Relaxed structures from a DFT study of an O vacancy near the interface of amorphous Al2O3 on amorphous InGa3Zn2O8

They can include metastable forms and reference structures, such as a clean host or a free molecule. Learned potentials proposed many of the starting structures, and made any amorphous part.

A reaction's end (Al52Ga30HIn10O157Zn20, charge +1), relaxed in r2SCAN:
270
Lattice="11 0 0 0 11 0 0 0 25.3497" pbc="T T T"
Ga 8.415 4.008 0.188
In 2.471 3.815 0.351
O 7.405 9.332 0.493
Zn 7.186 0.286 0.627
Zn 3.631 0.719 0.709
O 5.515 7.042 0.683
Ga 5.477 5.1 0.988
O 9.042 5.583 1.04
Ga 3.507 7.222 0.967
O 1.475 7.796 1.013
Ga 9.167 8.885 0.981
O 5.73 3.139 1.187
O 3.618 5.359 1.208
O 0.238 0.928 1.55
In 0.105 6.19 1.478
Zn 10.853 2.846 1.628
O 8.912 2.912 1.576
O 3.274 10.086 1.646
O 2.93 2.287 1.708
Zn 1.408 9.737 1.831
O 8.893 10.467 2.117
O 6.136 0.36 2.258
O 0.7 4.36 2.415
O 9.801 7.71 2.411
Ga 6.008 2.117 2.655
O 3.898 7.787 2.73
O 5.979 5.464 2.804
Zn 8.29 6.328 2.775
Ga 10.226 0.341 3.026
O 7.227 7.937 3.122
Zn 8.719 3.624 3.314
Ga 5.585 7.25 3.34
Ga 3.818 9.834 3.384
Ga 2.807 2.018 3.493
O 0.357 9.831 3.507
In 7.225 9.977 3.454
O 0.941 6.695 3.698
O 7.268 2.448 3.946
O 4.618 2.552 3.898
Zn 4.74 4.578 3.946
Ga 10.707 8.075 3.976
O 2.831 0.311 4.056
Ga 1.245 4.755 4.118
O 9.984 1.813 4.173
O 8.72 5.204 4.316
Zn 2.78 7.099 4.303
O 5.359 9.696 4.372
O 1.722 2.885 4.659
O 3.055 5.18 4.686
O 8.614 10.637 4.919
O 2.878 8.891 4.988
O 5.04 7.184 5.139
Zn 1.558 10.359 5.081
Ga 8.302 1.477 5.183
Ga 5.473 2.447 5.594
O 5.896 4.253 5.638
O 10.117 8.008 5.672
Zn 10.738 2.837 5.821
O 0.501 4.69 5.842
Ga 4.529 8.838 5.958
O 6.638 1.13 6.103
In 7.814 4.951 6.228
Zn 4.801 5.848 6.434
O 8.791 2.813 6.454
In 2.42 3.85 6.591
Zn 10.751 6.308 6.652
In 9.12 9.572 6.695
O 0.552 10.31 6.663
O 4.038 2.43 6.766
O 4.498 10.438 6.973
O 7.091 9.161 7.213
Ga 6.277 10.791 7.367
O 0.948 2.435 7.452
O 9.18 5.724 7.497
O 1.364 7.048 7.456
O 6.317 6.021 7.643
Ga 0.858 8.743 7.727
Zn 1.519 0.565 7.776
O 3.643 5.082 7.767
O 4.201 8.046 7.777
O 8.889 0.248 8.077
In 8.051 2.191 8.447
Ga 4.456 1.921 8.478
O 10.126 8.828 8.45
O 6.132 1.147 8.688
Zn 2.901 6.715 8.703
Ga 3.847 9.789 8.678
In 6.186 7.825 8.773
O 3.16 0.742 8.922
Ga 5.46 4.83 8.941
O 2.007 9.563 8.867
O 7.133 3.979 9.013
Ga 0.369 2.735 9.224
Zn 8.78 5.117 9.268
O 9.64 3.21 9.512
O 5.481 9.697 9.617
O 0.255 0.882 9.736
O 4.531 3.297 9.686
O 1.641 3.955 9.787
Ga 9.602 10.931 9.787
Ga 9.521 7.896 9.903
O 4.88 6.302 9.958
O 7.799 7.299 9.968
O 10.103 6.226 10.338
Zn 1.91 0.068 10.385
Zn 6.298 0.23 10.561
O 8.208 0.986 10.559
O 2.161 6.952 10.615
Ga 3.096 3.357 10.824
O 9.816 9.467 10.97
In 0.799 5.423 11.139
O 3.007 9.827 11.31
O 2.46 1.779 11.543
In 9.133 2.584 11.642
Zn 7.84 6.317 11.734
Ga 4.433 6.388 11.755
O 10.997 3.537 11.947
Ga 2.218 8.317 11.898
O 5.321 1.03 12.045
O 3.517 4.699 12.037
O 8.223 4.465 12.129
O 6.082 6.918 12.401
Zn 3.681 0.18 12.532
O 10.302 1.117 12.828
Ga 1.085 1.582 12.817
Ga 9.864 9.107 12.82
O 3.505 7.491 12.984
O 8.512 7.842 12.953
O 0.65 8.343 12.979
O 0.644 5.651 13.257
Ga 6.183 1.879 13.39
O 1.968 0.085 13.507
Ga 6.751 8.256 13.524
O 8.03 2.131 13.613
O 5.989 3.693 13.65
Al 0.056 4.066 13.657
Al 7.832 4.098 13.82
Zn 4.114 4.163 13.76
O 6.589 10.052 13.767
O 1.289 2.883 14.077
Al 0.732 7.063 14.247
O 9.73 10.045 14.396
Ga 9.457 0.97 14.578
O 9.562 4.05 14.584
O 7.516 5.617 14.774
Al 3.765 7.52 14.83
O 4.233 5.722 15.017
O 5.536 1.379 15.106
O 5.804 7.631 15.085
O 3.384 9.329 15.081
Al 2.017 10.495 15.147
O 2.109 6.799 15.259
O 10.362 7.3 15.291
Al 6.506 10.866 15.301
O 3.315 3.448 15.497
Al 5.907 5.801 15.619
Al 8.809 6.503 15.702
Al 1.459 2.527 15.849
O 8.106 0.38 15.906
O 10.565 1.928 15.899
Al 2.578 5.139 15.873
Al 9.979 9.013 15.879
O 2.312 0.981 16.04
O 8.315 8.233 16.074
O 0.685 9.686 16.054
Al 4.827 2.719 16.155
O 0.866 4.296 16.152
Al 9.899 3.614 16.401
O 5.878 4.137 16.48
O 5.777 9.831 16.505
Al 6.637 8.239 16.71
Al 4.105 9.403 16.72
O 8.188 2.89 16.934
O 9.064 5.214 16.915
O 4.108 7.683 16.971
O 6.758 6.39 17.17
Al 7.415 4.434 17.354
Al 8.081 1.234 17.467
O 4.388 1.954 17.644
O 2.712 5.338 17.611
O 2.938 10.219 17.641
O 1.617 2.551 17.819
Al 1.181 9.646 17.796
Al 2.756 1.046 17.916
Al 2.953 7.012 18.113
Al 1.259 4.377 18.228
O 1.488 7.974 18.242
O 10.297 9.137 18.179
O 6.644 0.642 18.317
O 10.374 3.498 18.285
O 6.961 8.567 18.436
O 9.455 0.849 18.518
O 0.978 0.24 18.629
Al 0.018 1.845 18.599
O 0.205 5.755 18.637
Al 7.361 6.869 18.898
Al 10.841 7.461 18.981
O 7.643 4.759 19.091
Al 9.568 5.085 19.054
O 9.087 6.885 19.125
Al 5.224 1.56 19.18
Al 6.5 10.089 19.345
Al 9.572 10.281 19.375
O 4.845 9.377 19.6
O 3.501 0.942 19.665
O 3.585 6.843 19.73
O 1.983 4.278 20
O 6.07 6.44 20.03
O 6.061 2.908 20.103
O 8.066 10.075 20.235
O 0.552 1.938 20.332
Al 1.099 0.191 20.504
Al 6.23 4.709 20.472
Al 5.027 7.838 20.546
O 5.812 0.451 20.608
O 2.198 9.762 20.562
Al 3.05 5.506 20.726
O 0.264 7.529 20.711
Al 3.888 10.463 20.653
O 10.543 10.373 20.817
O 9.817 4.851 20.872
Al 1.413 3.143 21.231
O 4.48 4.621 21.316
Al 6.619 1.808 21.442
Al 1.865 8.158 21.447
O 6.362 8.524 21.59
Al 0.182 5.934 21.686
O 3.726 8.264 21.8
O 1.989 6.316 21.874
Al 7.716 9.514 21.877
O 8.325 2.228 21.954
O 7.261 4.819 22
Al 8.838 3.977 22.072
O 2.81 2.517 22.177
O 1.17 0.372 22.324
O 0.624 4.149 22.423
O 4.023 10.957 22.469
Al 4.244 3.454 22.628
Al 10.772 10.174 22.597
O 5.709 2.456 22.82
O 9.217 9.074 22.761
O 7.193 0.01 22.874
Al 2.643 0.935 22.995
O 0.971 8.778 23.004
O 5.16 6.336 23.338
O 10.349 6.311 23.251
Al 4.389 7.848 23.327
Al 6.724 5.718 23.435
Al 8.488 1.227 23.466
Al 5.461 10.762 23.505
O 10.065 0.492 23.85
O 9.28 3.948 23.836
Al 9.347 7.623 23.78
Al 0.025 4.379 24.042
O 7.67 7.11 24.073
O 5.435 9.096 24.065
O 4.136 3.511 24.396
O 3.159 7.893 24.579
Al 1.517 8.431 24.642
O 2.262 0.949 24.672
Al 5.795 2.602 24.732
O 7.59 1.891 24.83
O 6.705 4.547 24.831
O 5.243 0.822 24.913
O 0.456 2.823 25.011
Al 0.498 0.978 25.054
O 1.044 5.31 25.137
Al 6.499 8.1 25.056
H 10.789 9.625 25.31
O 0.716 10.007 25.253

A reaction's end (Al52Ga30HIn10O157Zn20, charge +1), relaxed in r2SCAN:
270
Lattice="11 0 0 0 11 0 0 0 25.3497" pbc="T T T"
Ga 8.412 3.991 0.188
O 0.414 9.906 0.206
O 7.642 9.428 0.302
In 2.495 3.865 0.435
Zn 7.491 0.341 0.704
Zn 3.633 0.659 0.696
O 5.565 7.14 0.697
Ga 9.483 8.951 0.798
Ga 5.512 5.176 0.961
Ga 3.506 7.321 0.966
O 1.524 7.718 1.033
O 3.649 5.441 1.129
O 9.047 5.539 1.075
O 5.766 3.176 1.187
In 0.097 6.187 1.403
O 8.975 2.883 1.56
O 0.341 0.936 1.749
O 2.987 2.257 1.68
Zn 10.905 2.813 1.722
O 3.274 10.054 1.689
Zn 1.393 9.805 1.92
O 8.988 10.49 2.07
O 6.235 0.361 2.198
O 0.869 4.376 2.295
O 9.883 7.767 2.346
Ga 6.016 2.104 2.623
Zn 8.343 6.397 2.731
O 5.986 5.477 2.785
O 3.927 7.782 2.759
O 7.255 7.953 3.076
Ga 10.234 0.317 3.155
Zn 8.688 3.657 3.269
Ga 5.622 7.255 3.339
Ga 3.852 9.811 3.412
In 7.29 9.975 3.403
Ga 2.826 1.982 3.465
O 0.378 9.814 3.615
O 0.951 6.666 3.717
O 4.637 2.532 3.875
O 7.281 2.453 3.916
Zn 4.779 4.563 3.93
Ga 10.721 8.048 3.97
O 2.872 0.297 4.091
Ga 1.296 4.753 4.07
O 9.998 1.862 4.22
O 8.726 5.233 4.276
Zn 2.788 7.1 4.296
O 5.423 9.7 4.354
O 1.753 2.902 4.598
O 3.099 5.188 4.671
O 8.687 10.665 4.864
O 2.942 8.871 5.016
Zn 1.622 10.331 5.134
Ga 8.305 1.507 5.177
O 5.146 7.181 5.155
Ga 5.48 2.427 5.575
O 5.91 4.235 5.625
O 10.101 7.986 5.661
Zn 10.707 2.888 5.843
O 0.525 4.695 5.798
Ga 4.615 8.827 5.954
O 6.653 1.109 6.073
In 7.822 4.975 6.192
Zn 4.814 5.836 6.424
O 8.759 2.846 6.465
In 2.434 3.848 6.555
Zn 10.77 6.301 6.637
O 4.041 2.417 6.74
In 9.146 9.576 6.671
O 0.576 10.292 6.694
O 4.539 10.429 6.965
O 7.116 9.154 7.191
O 0.947 2.458 7.438
Ga 6.316 10.793 7.374
O 9.199 5.705 7.478
O 1.359 7.042 7.487
O 6.335 5.992 7.642
O 3.646 5.075 7.747
Zn 1.504 0.589 7.775
O 4.236 8.034 7.769
Ga 0.869 8.738 7.775
O 8.871 0.258 8.048
Ga 4.45 1.914 8.455
In 8.052 2.215 8.458
O 10.125 8.864 8.472
O 6.137 1.164 8.673
Zn 2.925 6.706 8.699
Ga 3.87 9.777 8.655
In 6.205 7.811 8.762
O 3.156 0.727 8.893
O 2.044 9.514 8.913
Ga 5.477 4.819 8.952
O 7.146 3.985 9.1
Ga 0.377 2.743 9.22
Zn 8.788 5.138 9.262
O 9.653 3.216 9.512
O 5.51 9.704 9.596
O 0.267 0.869 9.696
O 4.523 3.286 9.668
O 1.648 3.956 9.79
Ga 9.605 10.922 9.754
O 4.883 6.296 9.945
Ga 9.527 7.902 9.918
O 7.814 7.27 9.959
O 10.148 6.238 10.308
Zn 1.926 0.055 10.376
O 8.219 0.99 10.539
Zn 6.303 0.242 10.555
O 2.227 6.937 10.654
Ga 3.1 3.347 10.821
O 9.801 9.476 10.977
In 0.818 5.425 11.146
O 3.019 9.833 11.336
O 2.45 1.772 11.535
In 9.128 2.592 11.637
Zn 7.797 6.314 11.738
Ga 4.381 6.403 11.734
O 10.994 3.542 11.948
Ga 2.217 8.332 11.92
O 5.322 1.045 12.038
O 3.51 4.69 12.035
O 8.227 4.479 12.14
O 6.042 6.934 12.385
Zn 3.683 0.194 12.544
O 10.294 1.123 12.832
Ga 1.079 1.586 12.818
Ga 9.842 9.11 12.826
O 8.484 7.849 12.948
O 3.487 7.492 13.009
O 0.633 8.346 12.979
O 0.641 5.655 13.262
Ga 6.176 1.891 13.392
O 1.967 0.095 13.514
Ga 6.719 8.259 13.519
O 8.023 2.139 13.61
O 5.982 3.703 13.658
Al 0.047 4.072 13.658
Al 7.827 4.104 13.826
Zn 4.107 4.179 13.765
O 6.561 10.055 13.768
O 1.277 2.886 14.081
Al 0.723 7.068 14.251
O 9.713 10.049 14.403
Ga 9.447 0.976 14.582
O 9.555 4.058 14.591
O 7.506 5.62 14.786
Al 3.75 7.522 14.846
O 4.218 5.725 15.034
O 5.518 1.385 15.104
O 5.792 7.63 15.092
O 3.375 9.332 15.094
Al 2.011 10.501 15.152
O 2.092 6.804 15.274
O 10.348 7.305 15.29
Al 6.486 10.869 15.302
O 3.298 3.455 15.504
Al 5.894 5.802 15.628
Al 8.798 6.508 15.709
O 8.085 0.393 15.902
O 10.555 1.934 15.911
Al 1.452 2.535 15.852
Al 2.56 5.145 15.887
Al 9.968 9.016 15.887
O 2.3 0.986 16.046
O 8.303 8.236 16.084
O 0.676 9.687 16.051
Al 4.812 2.724 16.158
O 0.85 4.304 16.159
Al 9.892 3.624 16.405
O 5.864 4.138 16.489
O 5.767 9.832 16.511
Al 6.626 8.239 16.716
Al 4.095 9.402 16.734
O 8.178 2.902 16.938
O 9.059 5.226 16.93
O 4.093 7.682 16.986
O 6.746 6.388 17.182
Al 7.401 4.444 17.362
Al 8.059 1.244 17.464
O 4.372 1.962 17.649
O 2.691 5.34 17.627
O 2.928 10.223 17.647
O 1.606 2.558 17.82
Al 1.171 9.647 17.79
Al 2.74 1.051 17.919
Al 2.94 7.013 18.133
Al 1.246 4.376 18.248
O 1.473 7.977 18.246
O 10.28 9.14 18.171
O 6.623 0.651 18.315
O 10.364 3.509 18.293
O 6.936 8.565 18.443
O 9.438 0.853 18.505
O 0.963 0.237 18.616
Al 0 1.843 18.578
O 0.2 5.757 18.694
Al 7.34 6.873 18.917
Al 10.831 7.477 18.995
O 7.634 4.762 19.104
Al 9.547 5.096 19.052
O 9.073 6.896 19.132
Al 5.208 1.573 19.185
Al 6.467 10.09 19.34
Al 9.548 10.288 19.366
O 4.813 9.373 19.606
O 3.472 0.962 19.67
O 3.567 6.835 19.751
O 1.976 4.274 20.031
O 6.053 2.904 20.126
O 6.049 6.435 20.05
O 8.037 10.097 20.221
O 0.537 1.937 20.302
Al 1.077 0.188 20.493
Al 6.214 4.703 20.497
O 5.772 0.451 20.598
Al 4.997 7.84 20.57
O 2.189 9.773 20.594
O 0.267 7.545 20.728
Al 3.88 10.487 20.659
Al 3.044 5.508 20.762
O 10.523 10.37 20.805
O 9.788 4.888 20.894
Al 1.433 3.086 21.224
O 4.461 4.608 21.35
Al 6.604 1.779 21.468
Al 1.845 8.187 21.52
Al 0.196 5.901 21.602
O 6.343 8.535 21.58
O 3.703 8.244 21.836
O 1.956 6.296 21.907
Al 7.684 9.538 21.863
O 8.32 2.24 21.955
O 7.25 4.837 22.025
Al 8.818 3.981 22.081
O 2.789 2.481 22.243
O 1.116 0.425 22.297
O 0.582 4.072 22.402
O 4.012 10.95 22.476
Al 10.735 10.21 22.603
Al 4.224 3.434 22.659
O 9.184 9.116 22.732
O 7.156 0.068 22.827
O 5.706 2.47 22.838
Al 2.598 0.865 23.034
O 0.959 8.87 23.077
O 10.402 6.478 23.199
Al 6.682 5.765 23.436
O 5.101 6.355 23.383
Al 4.371 7.899 23.386
Al 8.476 1.228 23.461
Al 5.449 10.792 23.531
O 9.326 3.927 23.84
O 10.033 0.478 23.879
H 0.056 6.197 23.896
Al 9.315 7.761 23.87
O 7.662 7.131 24.037
Al 0.092 3.914 24.051
O 5.477 9.127 24.077
O 4.107 3.501 24.424
O 3.129 8.081 24.615
O 2.205 0.599 24.694
O 7.601 1.923 24.83
Al 5.772 2.594 24.757
O 6.72 4.592 24.831
Al 1.459 8.648 24.773
O 5.198 0.859 24.906
O 0.877 5.189 24.986
O 0.555 2.587 25.082
Al 6.586 8.188 25.076
Al 0.473 0.739 25.221

A reaction's end (Al52Ga30HIn10O157Zn20, charge +1), relaxed in r2SCAN:
270
Lattice="11 0 0 0 11 0 0 0 25.3497" pbc="T T T"
Ga 8.435 4.014 0.195
O 7.843 9.403 0.235
O 0.248 9.864 0.243
In 2.54 3.896 0.41
Zn 7.465 0.329 0.701
Zn 3.607 0.694 0.671
O 5.655 7.189 0.749
Ga 5.553 5.222 0.962
Ga 3.494 7.354 0.959
O 1.524 7.711 1.015
Ga 9.545 9.16 0.963
O 3.699 5.482 1.124
O 9.066 5.569 1.093
O 5.748 3.189 1.194
In 0.126 6.181 1.387
O 8.989 2.906 1.565
Zn 10.935 2.854 1.625
O 0.3 0.937 1.722
O 2.941 2.274 1.669
O 3.245 10.089 1.669
Zn 1.372 10.102 1.921
O 8.934 10.598 2.138
O 6.219 0.36 2.198
O 9.901 7.843 2.285
O 0.819 4.386 2.356
Ga 6.027 2.117 2.618
Zn 8.345 6.433 2.733
O 3.935 7.827 2.742
O 6.013 5.503 2.796
O 7.277 8.01 3.112
Ga 10.199 0.411 3.213
Zn 8.726 3.683 3.275
Ga 5.635 7.287 3.307
Ga 3.82 9.824 3.393
Ga 2.826 2.027 3.468
In 7.252 10.031 3.488
O 0.339 9.893 3.613
O 0.927 6.702 3.708
O 7.289 2.479 3.905
O 4.637 2.551 3.866
Zn 4.775 4.594 3.917
Ga 10.731 8.107 3.936
O 2.818 0.318 4.043
Ga 1.277 4.773 4.094
O 9.989 1.946 4.258
O 8.723 5.269 4.279
Zn 2.777 7.125 4.261
O 5.377 9.752 4.366
O 1.773 2.928 4.63
O 3.091 5.224 4.653
O 8.696 10.732 4.885
O 2.91 8.896 4.994
O 5.133 7.216 5.13
Zn 1.604 10.366 5.141
Ga 8.284 1.566 5.204
Ga 5.458 2.457 5.577
O 5.892 4.262 5.619
O 10.069 8.024 5.614
O 0.519 4.725 5.82
Zn 10.677 2.94 5.901
Ga 4.577 8.845 5.947
O 6.626 1.128 6.058
In 7.799 5.017 6.189
Zn 4.789 5.875 6.407
O 8.727 2.888 6.495
In 2.425 3.863 6.569
Zn 10.745 6.351 6.608
O 4.03 2.435 6.749
In 9.152 9.61 6.678
O 0.557 10.309 6.697
O 4.513 10.446 6.961
O 7.114 9.189 7.177
Ga 6.29 10.812 7.364
O 0.933 2.476 7.456
O 9.186 5.743 7.471
O 1.351 7.064 7.458
O 6.312 6.022 7.63
O 3.64 5.1 7.743
Zn 1.482 0.6 7.798
O 4.215 8.051 7.762
Ga 0.862 8.751 7.777
O 8.889 0.284 8.06
Ga 4.443 1.931 8.464
In 8.039 2.23 8.485
O 10.116 8.858 8.463
O 6.13 1.178 8.669
Zn 2.899 6.719 8.707
Ga 3.855 9.795 8.656
In 6.195 7.835 8.751
O 3.15 0.745 8.9
Ga 5.454 4.845 8.941
O 2.028 9.546 8.905
O 7.127 4.013 9.083
Ga 0.369 2.757 9.242
Zn 8.773 5.15 9.248
O 9.644 3.235 9.524
O 5.501 9.723 9.58
O 0.268 0.884 9.713
O 4.511 3.309 9.667
O 1.64 3.973 9.801
Ga 9.605 10.939 9.772
O 4.862 6.318 9.949
Ga 9.51 7.918 9.92
O 7.79 7.311 9.961
O 10.089 6.242 10.343
Zn 1.932 0.067 10.391
O 8.21 1.001 10.545
Zn 6.299 0.243 10.553
O 2.138 6.955 10.614
Ga 3.093 3.361 10.83
O 9.81 9.487 10.981
In 0.778 5.431 11.153
O 3.024 9.82 11.323
O 2.457 1.775 11.536
In 9.135 2.586 11.657
Zn 7.852 6.311 11.733
Ga 4.444 6.381 11.757
Ga 2.22 8.312 11.902
O 5.327 1.031 12.043
O 10.999 3.533 11.96
O 3.533 4.693 12.041
O 8.232 4.466 12.146
O 6.091 6.906 12.4
Zn 3.696 0.169 12.545
O 10.302 1.096 12.828
Ga 1.086 1.568 12.818
Ga 9.867 9.113 12.838
O 8.516 7.844 12.947
O 3.508 7.478 12.981
O 0.649 8.339 12.987
O 0.635 5.649 13.269
Ga 6.187 1.871 13.398
O 1.978 0.076 13.506
Ga 6.755 8.241 13.534
O 8.034 2.119 13.615
O 5.993 3.684 13.656
Al 0.064 4.059 13.678
Al 7.833 4.092 13.832
Zn 4.116 4.15 13.768
O 6.577 10.037 13.768
O 1.296 2.865 14.076
Al 0.725 7.062 14.262
O 9.729 10.031 14.425
Ga 9.457 0.952 14.588
O 9.561 4.034 14.594
O 7.517 5.606 14.789
Al 3.764 7.502 14.826
O 4.229 5.707 15.022
O 5.526 1.363 15.106
O 5.798 7.614 15.089
O 3.392 9.31 15.083
Al 2.025 10.478 15.143
O 2.109 6.79 15.261
O 10.358 7.286 15.313
Al 6.496 10.847 15.305
O 3.312 3.434 15.502
Al 5.902 5.785 15.627
Al 8.806 6.49 15.723
Al 1.47 2.514 15.849
O 8.09 0.373 15.907
O 10.567 1.909 15.901
Al 2.571 5.129 15.883
Al 9.979 8.997 15.927
O 2.317 0.962 16.039
O 0.702 9.657 16.044
O 0.868 4.283 16.135
O 8.303 8.216 16.081
Al 4.821 2.701 16.162
Al 9.897 3.593 16.404
O 5.87 4.119 16.482
O 5.777 9.812 16.514
Al 6.63 8.215 16.723
Al 4.106 9.376 16.725
O 8.18 2.877 16.94
O 9.062 5.196 16.934
O 4.108 7.66 16.993
O 6.75 6.369 17.181
Al 7.402 4.419 17.362
Al 8.063 1.22 17.47
O 2.708 5.319 17.622
O 2.946 10.199 17.644
O 4.382 1.941 17.653
O 1.62 2.53 17.812
Al 1.192 9.618 17.78
Al 2.753 1.024 17.918
Al 2.957 6.99 18.143
O 10.276 9.109 18.131
O 6.627 0.628 18.324
O 10.38 3.471 18.266
Al 1.268 4.348 18.252
O 1.487 7.956 18.252
O 6.945 8.541 18.449
O 9.445 0.819 18.501
O 0.973 0.202 18.61
Al 0.011 1.81 18.575
O 0.214 5.729 18.655
Al 7.351 6.842 18.922
Al 9.564 5.058 19.031
Al 10.847 7.438 18.996
O 7.623 4.751 19.096
O 9.086 6.865 19.128
Al 5.21 1.551 19.194
Al 6.47 10.068 19.341
Al 9.544 10.245 19.351
O 4.825 9.347 19.628
O 3.482 0.929 19.67
O 3.577 6.808 19.764
O 2.002 4.233 20.025
O 6.05 2.889 20.128
O 6.063 6.425 20.07
O 8.037 10.066 20.225
O 0.553 1.894 20.295
Al 1.077 0.146 20.489
Al 6.227 4.687 20.502
O 5.778 0.434 20.61
Al 5.001 7.817 20.594
O 2.198 9.739 20.613
O 0.278 7.512 20.725
Al 3.884 10.461 20.673
O 9.827 4.775 20.813
Al 3.044 5.48 20.774
O 10.524 10.321 20.787
Al 1.436 3.051 21.223
O 4.471 4.594 21.375
Al 6.623 1.772 21.464
Al 1.847 8.136 21.535
Al 0.18 5.85 21.637
O 6.336 8.521 21.628
O 8.323 2.258 21.944
O 1.959 6.268 21.909
O 3.711 8.22 21.863
Al 7.677 9.538 21.876
O 7.261 4.838 22.029
Al 8.858 4.013 22.089
O 2.793 2.424 22.246
O 1.097 0.373 22.298
O 0.605 4.032 22.395
O 4.008 10.917 22.501
Al 4.224 3.386 22.649
Al 10.716 10.163 22.588
O 9.18 9.071 22.726
O 7.176 0.077 22.828
O 5.715 2.439 22.841
Al 2.572 0.815 23.045
O 10.207 6.18 23.064
O 0.914 8.818 23.105
Al 6.677 5.754 23.438
Al 4.414 7.941 23.416
Al 8.486 1.282 23.459
O 5.106 6.377 23.457
Al 5.468 10.811 23.532
Al 9.336 7.534 23.591
O 10.009 0.457 23.863
O 9.31 3.819 23.866
Al 0.078 4.091 24.037
O 7.681 7.102 24.033
O 5.552 9.155 24.125
O 4.123 3.486 24.412
O 3.156 8.17 24.634
O 2.124 0.508 24.704
O 7.58 1.894 24.849
Al 5.78 2.599 24.765
O 6.733 4.59 24.844
Al 1.438 8.631 24.795
O 5.18 0.864 24.915
O 0.507 2.621 25.021
O 0.995 5.165 25.076
H 9.983 7.883 25.101
Al 6.684 8.187 25.077
Al 0.388 0.79 25.15
